Relaxed structures: Im-3m Li(110) on Im-3m K(110)

9 cells of Li(110) on 4 of K(110), with [1-11] along [1-1-1]; the film is strained by +1.8% and +1.8% in the plane and −1.2% along its normal. The learned potential PET-MAD placed the film on the substrate, for up to three pairs of terminations. DFT then relaxed up to 6 Å on each side of the interface, with the rest of the substrate held and the rest of the film rigid, and the same atoms of each slab alone.

The interface (K16Li45), relaxed in r2SCAN+rVV10:
61
Lattice="9.1868 0 0 -3.0623 8.6614 0 0 0 38.4" pbc="T T F"
K 1.532 2.164 7.26
K 6.126 2.164 7.26
K 0.001 6.495 7.26
K 4.595 6.495 7.26
K 0 0 11.004
K 4.593 0 11.004
K -1.531 4.331 11.004
K 3.062 4.331 11.004
K 1.442 2.173 14.745
K 6.016 2.195 14.691
K 0 6.528 14.744
K 4.607 6.576 14.681
K 3.043 4.537 18.328
K 7.626 4.202 18.365
K 4.504 0.134 18.457
K 6.132 8.602 18.494
Li 1.406 2.853 21.467
Li 4.508 2.869 21.521
Li 5.439 5.798 21.476
Li 6.525 -0.001 21.596
Li 2.335 5.841 21.645
Li -0.68 5.851 21.565
Li 7.558 2.829 21.696
Li 3.405 0.015 21.805
Li 0.395 0.001 21.896
Li 0.375 4.325 23.941
Li 2.367 1.494 24.034
Li 5.458 1.455 23.988
Li 3.44 4.317 23.953
Li 6.48 4.368 23.965
Li 4.48 7.201 23.987
Li 8.497 1.466 24.091
Li -1.61 7.184 24.072
Li 1.419 7.218 24.059
Li 1.385 2.886 26.4
Li 4.447 2.886 26.4
Li 7.51 2.886 26.4
Li -0.656 5.773 26.4
Li 2.406 5.773 26.4
Li 5.468 5.773 26.4
Li -2.698 8.66 26.4
Li 0.364 8.66 26.4
Li 3.427 8.66 26.4
Li 2.405 1.443 28.796
Li 5.468 1.443 28.796
Li 8.53 1.443 28.796
Li 0.364 4.33 28.796
Li 3.426 4.33 28.796
Li 6.489 4.33 28.796
Li -1.678 7.218 28.796
Li 1.385 7.218 28.796
Li 4.447 7.218 28.796
Li 0.367 0.005 31.14
Li 3.429 0.005 31.14
Li 6.492 0.005 31.14
Li 1.388 2.892 31.14
Li 4.45 2.892 31.14
Li 7.512 2.892 31.14
Li -0.654 5.779 31.14
Li 2.409 5.779 31.14
Li 5.471 5.779 31.14

The strained slab of Im-3m Li(110) alone (Li45), relaxed in r2SCAN+rVV10:
45
Lattice="9.1868 0 0 -3.0623 8.6614 0 0 0 23.04" pbc="T T F"
Li 0.366 0.006 6.783
Li 3.429 0.006 6.783
Li 6.491 0.006 6.783
Li 1.387 2.893 6.783
Li 4.449 2.893 6.783
Li 7.512 2.893 6.783
Li -0.654 5.78 6.783
Li 2.408 5.78 6.783
Li 5.47 5.78 6.783
Li 2.407 1.445 9.126
Li 5.469 1.445 9.126
Li 8.531 1.445 9.126
Li 0.365 4.332 9.126
Li 3.427 4.332 9.126
Li 6.49 4.332 9.126
Li -1.676 7.219 9.126
Li 1.386 7.219 9.126
Li 4.448 7.219 9.126
Li 1.385 2.886 11.517
Li 4.447 2.886 11.517
Li 7.51 2.886 11.517
Li -0.656 5.773 11.517
Li 2.406 5.773 11.517
Li 5.468 5.773 11.517
Li -2.698 8.66 11.517
Li 0.364 8.66 11.517
Li 3.427 8.66 11.517
Li 2.405 1.443 13.913
Li 5.468 1.443 13.913
Li 8.53 1.443 13.913
Li 0.364 4.33 13.913
Li 3.426 4.33 13.913
Li 6.489 4.33 13.913
Li -1.678 7.218 13.913
Li 1.385 7.218 13.913
Li 4.447 7.218 13.913
Li 0.367 0.005 16.257
Li 3.429 0.005 16.257
Li 6.492 0.005 16.257
Li 1.388 2.892 16.257
Li 4.45 2.892 16.257
Li 7.512 2.892 16.257
Li -0.654 5.779 16.257
Li 2.409 5.779 16.257
Li 5.471 5.779 16.257
